Relaxed structures: P41212 Ti5Si4(100) on R-3m NaErS2(0001)

1 cell of Ti5Si4(100) on 6 of NaErS2(0001), with [010] along [1-100]; the film is strained by +1.5% and −3.3% in the plane and +0.5% along its normal. The learned potential PET-MAD placed the film on the substrate, for up to three pairs of terminations. DFT then relaxed up to 6 Å on each side of the interface, with the rest of the substrate held and the rest of the film rigid, and the same atoms of each slab alone.

The interface (18 Er, 18 Na, 36 S, 32 Si and 40 Ti atoms), relaxed in r2SCAN+rVV10:
144
Lattice="-5.871 -3.3896 0 5.871 -10.1688 0 0 0 46.08" pbc="T T F"
Na 1.93 -10.184 6.52
Na -0.027 -6.795 6.52
Na -1.984 -3.405 6.52
S 0.001 -11.296 7.94
S -1.956 -7.907 7.94
S 1.95 -7.913 7.885
S -3.913 -4.517 7.94
S -0.007 -4.523 7.885
S -1.964 -1.134 7.885
Er 3.928 -9.033 9.42
Er 1.971 -5.643 9.42
Er 0.014 -2.253 9.42
Er 1.934 -12.44 9.47
Er -0.023 -9.05 9.47
Er -1.98 -5.661 9.47
S 1.974 -10.157 10.972
S 0.017 -6.767 10.972
S 3.894 -6.79 10.976
S -1.94 -3.377 10.972
S 1.937 -3.4 10.976
S -0.02 -0.01 10.976
Na 0 -11.299 12.755
Na -1.957 -7.909 12.755
Na 1.957 -7.909 12.755
Na -3.914 -4.52 12.755
Na 0 -4.519 12.755
Na -1.957 -1.13 12.755
S 0 -9.039 14.53
S 3.914 -9.039 14.53
S -1.957 -5.649 14.53
S 1.957 -5.649 14.53
S -3.914 -2.26 14.53
S 0 -2.26 14.53
Er 1.957 -10.169 16.028
Er 0 -6.779 16.028
Er 3.914 -6.779 16.028
Er -1.957 -3.39 16.028
Er 1.957 -3.39 16.028
Er 0 0 16.028
S 0 -11.299 17.525
S -1.957 -7.909 17.525
S 1.957 -7.909 17.525
S -3.914 -4.52 17.525
S 0 -4.519 17.525
S -1.957 -1.13 17.525
Na 0 -9.039 19.3
Na 3.914 -9.039 19.3
Na -1.957 -5.649 19.3
Na 1.957 -5.649 19.3
Na -3.914 -2.26 19.3
Na 0 -2.26 19.3
S 5.84 -10.146 21.036
S -1.942 -3.42 21.034
S 1.875 -10.143 21.114
S -3.869 -6.811 21.071
S 3.89 -6.787 21.142
S -0.037 -6.812 21.151
Er -3.911 -4.552 22.528
Er -1.973 -1.14 22.493
Er -0.075 -11.364 22.603
Er 1.949 -7.898 22.623
Er 0.03 -4.498 22.602
Er -1.994 -7.893 22.667
S -3.941 -2.329 23.874
S 0.013 -2.197 23.901
S 1.979 -5.638 24.023
S -0.097 -9.139 24.23
S 3.777 -9.078 24.26
S -1.907 -5.584 24.263
Na 1.797 -10.587 25.503
Na -1.927 -2.839 25.486
Na 0.333 -6.838 25.607
Ti -0.768 -9.711 26.686
Si -4.521 -5.525 26.917
Ti 3.36 -8.701 27.038
Ti -1.996 -5.356 26.961
Si 0.767 -4.357 27.162
Si 0.034 -11.998 27.387
Si 3.142 -11.399 27.892
Si -1.489 -7.584 27.879
Ti 2.615 -6.014 27.982
Si 0.913 -8.254 28.104
Ti -0.73 -2.72 28.25
Ti -4.069 -3.568 28.375
Si -1.356 -10.793 28.94
Ti 0.034 -5.891 29.067
Ti 4.692 -9.904 29.256
Ti -3.506 -6.608 29.283
Ti 1.242 -10.595 29.354
Si -1.987 -4.466 29.489
Ti 2.333 -7.818 30.155
Si 0.343 -1.622 30.174
Ti -1.173 -8.616 30.291
Ti -2.358 -2.102 30.397
Si 0.939 -12.89 30.612
Si 1.918 -5.327 30.605
Si -1.479 -6.084 31.157
Si 3.173 -9.923 31.26
Ti -0.878 -11.394 31.44
Ti -0.1 -3.746 31.513
Ti -3.48 -4.513 31.569
Si 0.894 -9.278 31.654
Si 3.133 -6.549 32.272
Ti 1.694 -11.568 32.543
Ti -2.95 -7.461 32.6
Ti 0.497 -6.794 32.59
Ti -0.617 -0.651 32.55
Si -2.144 -2.823 32.87
Si -4.488 -5.631 33.529
Ti -0.615 -9.608 33.566
Ti 2.912 -8.773 33.61
Ti -1.794 -5.156 33.719
Si 0.76 -4.545 33.889
Si -0.228 -12.115 33.969
Si 3.235 -11.315 34.535
Si -1.432 -7.488 34.563
Ti 2.618 -6.004 34.741
Ti -4.053 -3.487 34.865
Ti -0.657 -2.747 34.923
Si 0.866 -8.102 34.978
Si -1.41 -10.855 35.652
Ti -3.519 -6.581 35.803
Ti -0.012 -5.871 35.879
Ti 1.232 -10.604 35.982
Ti 4.685 -9.939 35.984
Si -2.045 -4.42 36.199
Si 0.441 -1.618 36.822
Ti -1.139 -8.618 36.909
Ti 2.324 -7.771 36.958
Ti -2.331 -2.067 37.046
Si 1.987 -5.241 37.181
Si 0.974 -12.839 37.261
Si -1.64 -6.173 37.843
Ti -0.152 -3.838 37.968
Si 3.162 -9.884 38.055
Ti -0.862 -11.349 38.184
Ti -3.424 -4.411 38.373
Si 0.831 -9.371 38.473
Ti 0.619 -6.587 38.855
Si 3.199 -6.26 38.956
Ti -0.533 -0.683 38.959
Ti -3.429 -7.256 39.184
Ti 1.83 -11.725 39.276
Si -1.856 -2.788 39.587

The strained slab of P41212 Ti5Si4(100) alone (32 Si and 40 Ti atoms), relaxed in r2SCAN+rVV10:
72
Lattice="-5.871 -3.3896 0 5.871 -10.1688 0 0 0 25.92" pbc="T T F"
Ti -0.699 -9.721 6.59
Si -4.286 -5.665 6.612
Ti -1.814 -5.036 6.781
Si 0.8 -4.446 6.787
Ti 3.115 -8.86 7.026
Si -0.066 -12.089 7.065
Si -1.58 -7.484 7.438
Si 3.043 -11.504 7.547
Ti 2.607 -6.036 7.736
Si 0.799 -8.183 7.893
Ti -0.679 -2.667 7.858
Ti -4.126 -3.647 8.082
Si -1.391 -10.843 8.691
Ti -0.002 -5.868 8.8
Ti 4.628 -9.965 8.976
Ti -3.483 -6.593 9.045
Ti 1.201 -10.616 9.063
Si -1.972 -4.406 9.237
Ti -1.196 -8.604 9.945
Ti 2.298 -7.83 9.882
Si 0.311 -1.649 9.889
Ti -2.392 -2.099 10.116
Si 0.901 -12.908 10.322
Si 1.905 -5.33 10.318
Si -1.499 -6.087 10.88
Si 3.14 -9.928 10.994
Ti -0.902 -11.408 11.173
Ti -0.114 -3.75 11.245
Ti -3.504 -4.518 11.284
Si 0.85 -9.289 11.365
Si 3.107 -6.558 11.994
Ti 1.668 -11.577 12.266
Ti -2.976 -7.471 12.322
Ti 0.47 -6.803 12.312
Ti -0.644 -0.661 12.273
Si -2.171 -2.832 12.592
Ti -0.641 -9.617 13.288
Ti 2.886 -8.783 13.333
Si -4.514 -5.64 13.252
Ti -1.82 -5.166 13.441
Si 0.734 -4.554 13.612
Si -0.255 -12.125 13.692
Si 3.209 -11.324 14.258
Si -1.458 -7.497 14.285
Ti 2.592 -6.014 14.463
Ti -4.079 -3.496 14.587
Ti -0.683 -2.756 14.645
Si 0.839 -8.112 14.701
Si -1.436 -10.864 15.375
Ti -3.546 -6.59 15.525
Ti -0.039 -5.88 15.601
Ti 1.205 -10.613 15.704
Ti 4.659 -9.948 15.707
Si -2.071 -4.429 15.922
Si 0.415 -1.627 16.545
Ti -1.165 -8.628 16.631
Ti 2.298 -7.78 16.681
Ti -2.357 -2.076 16.768
Si 1.961 -5.25 16.904
Si 0.948 -12.849 16.983
Si -1.666 -6.182 17.566
Ti -0.179 -3.848 17.69
Si 3.135 -9.894 17.777
Ti -0.888 -11.359 17.907
Ti -3.45 -4.421 18.095
Si 0.804 -9.381 18.195
Ti 0.593 -6.596 18.578
Si 3.172 -6.269 18.678
Ti -0.56 -0.692 18.681
Ti -3.455 -7.265 18.907
Ti 1.804 -11.735 18.998
Si -1.882 -2.797 19.309

The interface (18 Er, 18 Na, 36 S, 32 Si and 40 Ti atoms), relaxed in r2SCAN+rVV10:
144
Lattice="-5.871 -3.3896 0 5.871 -10.1688 0 0 0 48" pbc="T T F"
Na 1.93 -10.184 6.958
Na -0.027 -6.795 6.958
Na -1.984 -3.405 6.958
S 1.95 -7.913 8.323
S -0.007 -4.523 8.323
S -1.964 -1.134 8.323
S 0.001 -11.296 8.377
S -1.956 -7.907 8.377
S -3.913 -4.517 8.377
Er 1.934 -12.44 9.907
Er -0.023 -9.05 9.907
Er 3.928 -9.033 9.858
Er -1.98 -5.661 9.907
Er 1.971 -5.643 9.858
Er 0.014 -2.253 9.858
S 1.974 -10.157 11.409
S 0.017 -6.767 11.409
S 3.894 -6.79 11.414
S -1.94 -3.377 11.409
S 1.937 -3.4 11.414
S -0.02 -0.01 11.414
Na 0 -11.299 13.193
Na -1.957 -7.909 13.193
Na 1.957 -7.909 13.193
Na -3.914 -4.52 13.193
Na 0 -4.519 13.193
Na -1.957 -1.13 13.193
S 0 -9.039 14.968
S 3.914 -9.039 14.968
S -1.957 -5.649 14.968
S 1.957 -5.649 14.968
S -3.914 -2.26 14.968
S 0 -2.26 14.968
Er 1.957 -10.169 16.465
Er 0 -6.779 16.465
Er 3.914 -6.779 16.465
Er -1.957 -3.39 16.465
Er 1.957 -3.39 16.465
Er 0 0 16.465
S 0 -11.299 17.963
S -1.957 -7.909 17.963
S 1.957 -7.909 17.963
S -3.914 -4.52 17.963
S 0 -4.519 17.963
S -1.957 -1.13 17.963
Na 0 -9.039 19.738
Na 3.914 -9.039 19.738
Na -1.957 -5.649 19.738
Na 1.957 -5.649 19.738
Na -3.914 -2.26 19.738
Na 0 -2.26 19.738
S -0.005 -6.806 21.434
S -1.925 -10.221 21.502
S -3.932 -6.746 21.453
S -0.007 -13.517 21.618
S 2.003 -10.189 21.614
S -2.024 -3.337 21.574
Er 0.001 -4.549 22.949
Er -2.026 -7.946 22.958
Er 1.924 -7.837 22.974
Er -3.943 -4.574 23.043
Er 0.02 -11.245 23.083
Er -1.908 -1.126 23.14
S -1.943 -5.76 24.397
S 1.922 -5.656 24.434
S -0.08 -8.932 24.454
S 0.03 -2.341 24.452
S 4.019 -8.953 24.654
S 1.908 -12.348 24.814
Na 1.861 -9.704 25.811
Na -1.973 -3.731 25.805
Na 0.066 -6.677 26.281
Ti 4.728 -9.185 27.137
Si -1.165 -1.532 27.179
Ti 2.156 -11.947 27.542
Si 3.245 -7.258 28.238
Ti -4.837 -4.523 28.273
Ti -0.142 -10.077 28.452
Si 2.48 -9.518 28.528
Ti -1.08 -3.522 28.771
Si 1.644 -3.508 28.82
Si 0.23 -12.459 29.262
Si -1.057 -6.329 29.271
Ti 4.325 -10.993 29.643
Ti 1.057 -7.703 29.637
Ti -2.426 -8.658 29.829
Si -3.347 -3.019 29.778
Si 0.382 -2.276 30.472
Ti 1.735 -10.861 30.619
Ti 4.089 -8.221 30.69
Ti 0.499 -4.799 30.723
Ti -2.907 -5.46 30.811
Si -0.266 -9.429 30.972
Si 2.044 -6.655 31.65
Ti -5.354 -3.431 31.746
Ti -1.812 -2.644 31.694
Ti -0.651 -7.107 31.866
Si 3.637 -10.293 32.116
Si -3.233 -7.741 32.083
Si 0.222 -11.079 32.651
Si -0.988 -4.77 32.753
Ti -1.773 -9.514 33.05
Ti 1.608 -8.747 33.012
Ti 0.834 -2.858 32.952
Si -3.293 -4.156 33.11
Si -1.025 -1.384 33.767
Ti -2.465 -6.403 34.039
Ti 1.095 -5.655 34.046
Ti 2.209 -11.798 34.085
Ti 4.633 -9.076 34.095
Si -0.432 -7.827 34.365
Si 3.095 -7.245 35.025
Ti -4.773 -4.443 35.061
Ti -1.247 -3.609 35.106
Ti -0.082 -10.161 35.214
Si 2.478 -9.547 35.385
Si 1.469 -3.568 35.469
Si 0.304 -12.469 36.043
Si -0.916 -6.158 36.025
Ti 4.339 -10.996 36.254
Ti -2.337 -8.5 36.356
Ti 1.055 -7.761 36.428
Si -3.285 -2.934 36.472
Si 0.259 -2.327 37.147
Ti 4.052 -8.21 37.303
Ti 1.785 -10.845 37.431
Ti -2.947 -5.49 37.424
Ti 0.514 -4.788 37.495
Si -0.327 -9.458 37.698
Ti -5.212 -3.472 38.274
Si 2.135 -6.661 38.367
Ti -0.633 -7.078 38.539
Ti -1.924 -2.569 38.483
Si -3.191 -7.707 38.744
Si 3.89 -10.23 38.826
Si 0.06 -11.212 39.3
Ti 1.489 -8.883 39.475
Si -1.065 -4.695 39.556
Ti 0.789 -2.81 39.646
Ti -1.668 -9.437 39.872
Si -3.392 -4.298 39.886
Ti 1.11 -5.619 40.442
Ti -2.393 -6.585 40.752
Si -0.167 -7.749 41.065

The strained slab of P41212 Ti5Si4(100) alone (32 Si and 40 Ti atoms), relaxed in r2SCAN+rVV10:
72
Lattice="-5.871 -3.3896 0 5.871 -10.1688 0 0 0 28" pbc="T T F"
Si -1.257 -1.608 6.926
Ti 4.716 -9.27 7.305
Ti 2.131 -11.784 7.6
Si 3.262 -7.235 8.191
Ti -4.935 -4.517 8.161
Ti -0.132 -10.103 8.394
Si 2.443 -9.443 8.501
Ti -1.037 -3.57 8.577
Si 1.638 -3.488 8.751
Si -1.12 -6.341 9.232
Si 0.24 -12.473 9.295
Ti 4.299 -11.009 9.503
Ti 1.016 -7.633 9.548
Si -3.325 -3.046 9.668
Ti -2.425 -8.639 9.768
Si 0.34 -2.282 10.372
Ti 1.737 -10.874 10.567
Ti 4.073 -8.21 10.64
Ti 0.472 -4.799 10.638
Ti -2.944 -5.462 10.747
Si -0.266 -9.42 10.9
Si 2.031 -6.649 11.579
Ti -1.833 -2.644 11.625
Ti -5.373 -3.45 11.694
Ti -0.661 -7.107 11.811
Si 3.64 -10.296 12.034
Si -3.251 -7.74 12.018
Si 0.211 -11.077 12.589
Si -1.007 -4.769 12.678
Ti 1.601 -8.743 12.947
Ti 0.812 -2.855 12.871
Ti -1.786 -9.513 12.978
Si -3.308 -4.155 13.041
Si -1.04 -1.384 13.699
Ti 2.194 -11.798 14.017
Ti 4.618 -9.076 14.027
Ti -2.48 -6.403 13.971
Ti 1.08 -5.655 13.978
Si -0.448 -7.827 14.297
Si 3.08 -7.245 14.956
Ti -4.788 -4.443 14.993
Ti -1.262 -3.609 15.037
Ti -0.097 -10.16 15.146
Si 2.463 -9.547 15.317
Si 1.454 -3.568 15.401
Si 0.289 -12.469 15.975
Si -0.931 -6.157 15.956
Ti 4.324 -10.996 16.185
Ti -2.353 -8.5 16.287
Ti 1.04 -7.761 16.359
Si -3.3 -2.934 16.404
Si 0.244 -2.326 17.079
Ti 4.037 -8.21 17.235
Ti 1.77 -10.845 17.363
Ti -2.962 -5.49 17.356
Ti 0.499 -4.788 17.427
Si -0.342 -9.458 17.63
Ti -5.227 -3.472 18.206
Si 2.119 -6.661 18.299
Ti -1.94 -2.568 18.415
Ti -0.648 -7.078 18.471
Si -3.206 -7.706 18.675
Si 3.875 -10.23 18.757
Si 0.045 -11.212 19.232
Ti 1.473 -8.883 19.406
Si -1.08 -4.695 19.487
Ti 0.773 -2.81 19.578
Ti -1.683 -9.437 19.803
Si -3.407 -4.298 19.818
Ti 1.095 -5.619 20.374
Ti -2.408 -6.585 20.683
Si -0.182 -7.749 20.997

The interface (18 Er, 18 Na, 36 S, 32 Si and 40 Ti atoms), relaxed in r2SCAN+rVV10:
144
Lattice="-5.871 -3.3896 0 5.871 -10.1688 0 0 0 46.08" pbc="T T F"
Na 1.93 -10.184 6.591
Na -0.027 -6.795 6.591
Na -1.984 -3.405 6.591
S 0.001 -11.296 8.011
S -1.956 -7.907 8.011
S 1.95 -7.913 7.957
S -3.913 -4.517 8.011
S -0.007 -4.523 7.957
S -1.964 -1.134 7.957
Er 1.934 -12.44 9.541
Er -0.023 -9.05 9.541
Er 3.928 -9.033 9.491
Er -1.98 -5.661 9.541
Er 1.971 -5.643 9.491
Er 0.014 -2.253 9.491
S 1.974 -10.157 11.043
S 0.017 -6.767 11.043
S 3.894 -6.79 11.047
S -1.94 -3.377 11.043
S 1.937 -3.4 11.047
S -0.02 -0.01 11.047
Na 0 -11.299 12.826
Na -1.957 -7.909 12.826
Na 1.957 -7.909 12.826
Na -3.914 -4.52 12.826
Na 0 -4.519 12.826
Na -1.957 -1.13 12.826
S 0 -9.039 14.602
S 3.914 -9.039 14.602
S -1.957 -5.649 14.602
S 1.957 -5.649 14.602
S -3.914 -2.26 14.602
S 0 -2.26 14.602
Er 1.957 -10.169 16.099
Er 0 -6.779 16.099
Er 3.914 -6.779 16.099
Er -1.957 -3.39 16.099
Er 1.957 -3.39 16.099
Er 0 0 16.099
S 0 -11.299 17.596
S -1.957 -7.909 17.596
S 1.957 -7.909 17.596
S -3.914 -4.52 17.596
S 0 -4.519 17.596
S -1.957 -1.13 17.596
Na 0 -9.039 19.372
Na 3.914 -9.039 19.372
Na -1.957 -5.649 19.372
Na 1.957 -5.649 19.372
Na -3.914 -2.26 19.372
Na 0 -2.26 19.372
S 1.957 -10.116 21.142
S -1.899 -3.429 21.108
S 0 -0.001 21.068
S -1.961 -10.131 21.183
S 1.933 -3.467 21.173
S -0.049 -6.809 21.262
Er -3.902 -4.567 22.48
Er -0.009 -11.281 22.614
Er -1.91 -1.113 22.556
Er 1.986 -7.882 22.716
Er -0.021 -4.541 22.749
Er -1.998 -7.93 22.78
S -3.877 -2.323 23.797
S 3.997 -9.012 24.127
S 1.944 -5.656 24.148
S -2.121 -5.608 24.223
S -0.096 -2.269 24.302
S 0.067 -9.09 24.358
Na 2.331 -10.505 25.295
Na -0.09 -6.581 25.587
Na -4.1 -4.044 25.66
Ti -0.592 -2.76 26.876
Si 0.484 -12.015 26.961
Ti 0.31 -9.527 27.044
Ti 3.863 -8.746 27.358
Si 1.021 -4.614 27.47
Ti -3.23 -6.02 27.627
Ti 2.706 -11.525 28.116
Si -1.057 -7.538 28.103
Ti 1.49 -7.012 28.279
Si -1.813 -9.806 28.361
Ti -5.367 -3.912 28.451
Si -2.503 -3.774 28.489
Si 1.863 -9.358 29.072
Si 0.616 -3.049 29.172
Ti 0.064 -11.264 29.419
Ti -0.72 -5.418 29.53
Ti 2.658 -4.625 29.487
Si 4.171 -10.035 29.587
Si -3.904 -2.556 30.215
Ti 3.35 -7.752 30.442
Ti -0.157 -8.483 30.491
Ti -3.674 -5.032 30.514
Ti -1.312 -2.328 30.587
Si 1.34 -6.317 30.812
Ti -0.186 -13.077 31.511
Ti 2.147 -10.495 31.522
Si -2.179 -6.901 31.454
Ti 0.994 -3.967 31.679
Si -0.592 -10.561 31.911
Si -1.572 -4.603 31.862
Si 1.844 -7.959 32.469
Si 0.654 -1.635 32.55
Ti -3.404 -3.13 32.723
Ti -2.614 -9.014 32.831
Ti -0.143 -6.373 32.874
Si -1.649 -1.032 32.911
Si 0.618 -11.819 33.568
Ti -3.132 -5.921 33.847
Ti -0.821 -3.28 33.84
Ti 0.406 -9.341 33.896
Ti 3.852 -8.674 33.886
Si 1.211 -4.703 34.167
Si -1.152 -7.501 34.798
Ti 2.744 -11.516 34.853
Ti -5.474 -3.893 34.9
Ti 1.561 -7.036 34.968
Si -1.75 -9.808 35.164
Si -2.755 -3.86 35.278
Si 1.944 -9.352 35.821
Si 0.757 -3.045 35.846
Ti 0.103 -11.269 36.035
Ti -3.151 -8.022 36.249
Ti -0.701 -5.373 36.181
Si 4.225 -9.992 36.256
Si -3.985 -2.617 36.917
Ti -0.184 -8.481 37.077
Ti -1.324 -2.394 37.134
Ti 3.421 -7.731 37.171
Si 1.315 -6.341 37.444
Ti -3.685 -5.049 37.357
Ti 2.275 -10.547 38.042
Si -2.091 -6.907 38.24
Ti -0.274 -13.046 38.272
Ti 1.05 -4.02 38.415
Si -0.357 -10.516 38.591
Si -1.462 -4.5 38.67
Si 1.727 -8.117 39.072
Ti 3.186 -5.853 39.125
Si 0.508 -1.66 39.306
Ti -3.483 -3.072 39.362
Ti 0 -6.382 39.544
Si -1.772 -1.192 39.551

The strained slab of P41212 Ti5Si4(100) alone (32 Si and 40 Ti atoms), relaxed in r2SCAN+rVV10:
72
Lattice="-5.871 -3.3896 0 5.871 -10.1688 0 0 0 25.92" pbc="T T F"
Si 0.405 -12.091 6.538
Ti 0.446 -9.595 6.907
Ti -0.787 -2.776 7.028
Ti 3.79 -8.789 7.2
Si 0.95 -4.585 7.213
Ti -3.321 -5.951 7.349
Si -1.069 -7.524 7.726
Ti 2.588 -11.529 7.804
Ti 1.469 -7.031 7.992
Si -1.803 -9.805 8.091
Ti -5.36 -3.905 8.192
Si -2.609 -3.783 8.354
Si 1.859 -9.367 8.916
Si 0.653 -3.058 9.006
Ti 0.048 -11.298 9.118
Ti -3.201 -8.013 9.207
Ti -0.742 -5.417 9.249
Si 4.145 -10.099 9.349
Si -3.93 -2.548 9.992
Ti -0.191 -8.481 10.215
Ti 3.359 -7.755 10.192
Ti -3.677 -5.031 10.314
Ti -1.322 -2.353 10.361
Si 1.33 -6.326 10.544
Si -2.178 -6.919 11.202
Ti -0.201 -13.091 11.266
Ti 2.144 -10.508 11.309
Ti 1.003 -3.987 11.446
Si -1.562 -4.619 11.619
Si -0.582 -10.57 11.651
Si 1.842 -7.974 12.229
Si 0.651 -1.65 12.31
Ti -3.407 -3.144 12.482
Ti -0.146 -6.387 12.634
Ti 3.254 -5.639 12.59
Si -1.652 -1.046 12.671
Si 0.616 -11.834 13.328
Ti 3.85 -8.689 13.646
Ti -3.135 -5.936 13.607
Ti -0.824 -3.294 13.6
Ti 0.403 -9.356 13.656
Si 1.209 -4.718 13.926
Ti 2.742 -11.531 14.613
Si -1.154 -7.515 14.557
Ti 1.558 -7.051 14.727
Ti -5.477 -3.907 14.659
Si -1.753 -9.822 14.924
Si -2.757 -3.874 15.038
Si 1.941 -9.367 15.58
Si 0.754 -3.059 15.606
Ti 0.101 -11.283 15.794
Ti -0.703 -5.388 15.941
Si 4.223 -10.007 16.016
Ti -3.154 -8.036 16.009
Si -3.988 -2.631 16.676
Ti -0.187 -8.495 16.837
Ti 3.418 -7.746 16.931
Ti -1.327 -2.408 16.893
Ti -3.688 -5.063 17.116
Si 1.312 -6.356 17.204
Ti 2.273 -10.561 17.802
Ti -0.276 -13.06 18.032
Si -2.093 -6.922 18
Ti 1.047 -4.035 18.174
Si -0.36 -10.53 18.351
Si -1.465 -4.514 18.43
Si 1.724 -8.132 18.831
Ti 3.183 -5.867 18.884
Ti -3.486 -3.086 19.122
Si 0.505 -1.675 19.065
Ti -0.002 -6.396 19.304
Si -1.775 -1.206 19.31
